Relaxed structures: I4/mmm La2BiO2(101) on Fm-3m Au(110)

2 cells of La2BiO2(101) on 5 of Au(110), with [010] along [001]; the film is strained by +1.3% and −1.1% in the plane and −0.1% along its normal. The learned potential PET-MAD placed the film on the substrate, for up to three pairs of terminations. DFT then relaxed up to 6 Å on each side of the interface, with the rest of the substrate held and the rest of the film rigid, and the same atoms of each slab alone.

The interface (40 Au, 6 Bi, 12 La and 12 O atoms), relaxed in r2SCAN+rVV10:
70
Lattice="0 4.1116 0 -14.5368 0 0 0 0 35.84" pbc="T T F"
Au -13.077 2.052 6.673
Au -10.17 2.052 6.673
Au -7.262 2.052 6.673
Au -4.355 2.052 6.673
Au -1.448 2.052 6.673
Au -14.532 4.108 7.932
Au -11.625 4.108 7.932
Au -8.718 4.108 7.932
Au -5.81 4.108 7.932
Au -2.903 4.108 7.932
Au -13.079 2.054 9.516
Au -10.172 2.054 9.516
Au -7.264 2.054 9.516
Au -4.357 2.054 9.516
Au -1.45 2.054 9.516
Au -14.535 0.001 10.93
Au -11.628 0.001 10.93
Au -8.721 0.001 10.93
Au -5.813 0.001 10.93
Au -2.906 0.001 10.93
Au -13.076 2.042 12.426
Au -10.184 2.037 12.403
Au -1.461 2.047 12.402
Au -7.264 2.053 12.413
Au -4.365 2.078 12.411
Au -2.895 0.003 13.846
Au -8.725 4.071 13.806
Au -0.023 4.099 13.802
Au -5.823 0.034 13.864
Au -11.63 4.092 13.867
Au -10.123 1.93 15.321
Au -13.098 2.099 15.306
Au -4.386 2.067 15.308
Au -7.186 2.137 15.362
Au -1.527 2.061 15.395
Au -8.553 0.032 16.672
Au -0.13 0.017 16.664
Au -2.988 4.097 16.754
Au -5.851 0.285 16.938
Au -11.246 3.77 16.948
Bi -12.736 1.576 18.135
Bi -4.546 2.876 18.876
O -8.463 0.995 19.416
O -0.685 3.192 19.432
La -1.684 1.145 19.461
La -9.457 3.031 19.614
La -6.672 0.994 20.867
La -13.647 3.184 21.074
O -7.756 3.062 21.272
O -0.276 1.118 21.359
Bi -3.725 3.139 21.971
Bi -10.971 1.055 22.206
O -7.095 1.034 23.235
O -14.411 3.145 23.305
La -1.006 1.089 23.579
La -8.288 3.088 23.566
La -5.28 1.062 24.708
La -12.549 3.118 24.708
O -13.686 1.06 25.126
O -6.417 3.116 25.126
Bi -9.707 1.056 26.492
Bi -2.438 3.112 26.492
O -5.889 1.057 27.07
O -13.158 3.113 27.07
La -14.292 1.061 27.336
La -7.024 3.117 27.336
La -4.283 1.06 28.606
La -11.551 3.115 28.606
O -12.568 1.057 29.015
O -5.299 3.112 29.015

The strained slab of I4/mmm La2BiO2(101) alone (6 Bi, 12 La and 12 O atoms), relaxed in r2SCAN+rVV10:
30
Lattice="0 4.1116 0 -14.5368 0 0 0 0 23.04" pbc="T T F"
Bi -11.759 1.053 6.59
Bi -4.491 3.109 6.59
O -8.022 1.053 6.709
O -0.753 3.109 6.709
La -1.742 1.053 6.893
La -9.01 3.109 6.893
La -6.488 1.053 8.424
La -13.756 3.109 8.424
O -0.409 1.053 8.772
O -7.677 3.109 8.772
Bi -10.932 1.053 9.459
Bi -3.664 3.109 9.459
O -7.102 1.053 10.735
O -14.37 3.109 10.735
La -0.988 1.053 11.044
La -8.257 3.109 11.044
La -5.255 1.055 12.136
La -12.523 3.111 12.136
O -13.66 1.053 12.554
O -6.392 3.109 12.554
Bi -9.681 1.049 13.92
Bi -2.413 3.105 13.92
O -5.864 1.05 14.498
O -13.132 3.106 14.498
La -14.267 1.054 14.764
La -6.998 3.11 14.764
La -4.257 1.052 16.034
La -11.526 3.108 16.034
O -12.542 1.05 16.443
O -5.274 3.105 16.443

The interface (40 Au, 6 Bi, 12 La and 12 O atoms), relaxed in r2SCAN+rVV10:
70
Lattice="0 4.1116 0 -14.5368 0 0 0 0 35.84" pbc="T T F"
Au -13.077 2.052 7.002
Au -10.17 2.052 7.002
Au -7.262 2.052 7.002
Au -4.355 2.052 7.002
Au -1.448 2.052 7.002
Au -14.532 4.108 8.261
Au -11.625 4.108 8.261
Au -8.718 4.108 8.261
Au -5.81 4.108 8.261
Au -2.903 4.108 8.261
Au -13.079 2.054 9.845
Au -10.172 2.054 9.845
Au -7.264 2.054 9.845
Au -4.357 2.054 9.845
Au -1.45 2.054 9.845
Au -14.535 0.001 11.259
Au -11.628 0.001 11.259
Au -8.721 0.001 11.259
Au -5.813 0.001 11.259
Au -2.906 0.001 11.259
Au -10.129 2.036 12.739
Au -13.073 2.051 12.742
Au -1.465 2.067 12.723
Au -7.25 2.054 12.774
Au -4.397 2.061 12.767
Au -2.938 0.032 14.115
Au 0.001 0.017 14.132
Au -11.579 4.068 14.089
Au -5.815 0.009 14.245
Au -8.698 4.081 14.198
Au -13.115 1.984 15.646
Au -1.38 2.148 15.648
Au -10.17 1.976 15.768
Au -7.218 2.014 15.774
Au -4.397 2.16 15.817
Au -2.788 0.139 16.854
Au -11.75 3.994 16.893
Au -8.633 4.077 17.026
Au -14.483 4.097 17.123
Au -5.806 0.031 17.297
O -2.534 0.81 19.122
O -9.511 3.25 19.095
La -10.552 1.243 19.325
La -3.541 2.812 19.409
La -0.567 0.864 20.4
La -7.665 3.194 20.483
O -8.764 1.134 20.827
O -1.618 2.923 20.794
Bi -12.245 3.097 21.761
Bi -4.962 0.961 21.908
O -1.018 0.936 22.733
O -8.289 3.118 22.765
La -9.399 1.061 23.138
La -2.143 2.994 23.137
La -13.819 1.004 24.425
La -6.551 3.06 24.425
O -7.684 0.995 24.692
O -0.415 3.051 24.692
Bi -3.815 1 25.9
Bi -11.083 3.056 25.9
O -14.415 0.996 26.677
O -7.147 3.052 26.677
La -8.319 1 27.021
La -1.05 3.056 27.021
La -13.026 0.997 28.537
La -5.758 3.052 28.537
O -6.754 0.995 28.7
O -14.023 3.051 28.7
Bi -3.03 0.994 28.812
Bi -10.298 3.05 28.812

The strained slab of I4/mmm La2BiO2(101) alone (6 Bi, 12 La and 12 O atoms), relaxed in r2SCAN+rVV10:
30
Lattice="0 4.1116 0 -14.5368 0 0 0 0 23.04" pbc="T T F"
O -2.192 0.995 6.643
O -9.461 3.051 6.643
La -10.485 0.995 7.08
La -3.216 3.051 7.08
La -0.412 0.995 8.281
La -7.681 3.051 8.281
O -8.811 0.995 8.545
O -1.542 3.051 8.545
Bi -4.972 0.996 9.257
Bi -12.24 3.051 9.258
O -1.095 0.995 10.467
O -8.364 3.051 10.467
La -9.508 0.995 10.855
La -2.24 3.051 10.855
La -13.815 1.002 12.05
La -6.546 3.057 12.05
O -7.679 0.992 12.316
O -0.41 3.048 12.316
Bi -3.81 0.998 13.525
Bi -11.078 3.053 13.525
O -14.41 0.993 14.302
O -7.142 3.049 14.302
La -8.314 0.997 14.646
La -1.045 3.053 14.646
La -13.022 0.994 16.162
La -5.753 3.05 16.162
O -6.749 0.992 16.324
O -14.018 3.048 16.324
Bi -3.025 0.992 16.437
Bi -10.293 3.047 16.437
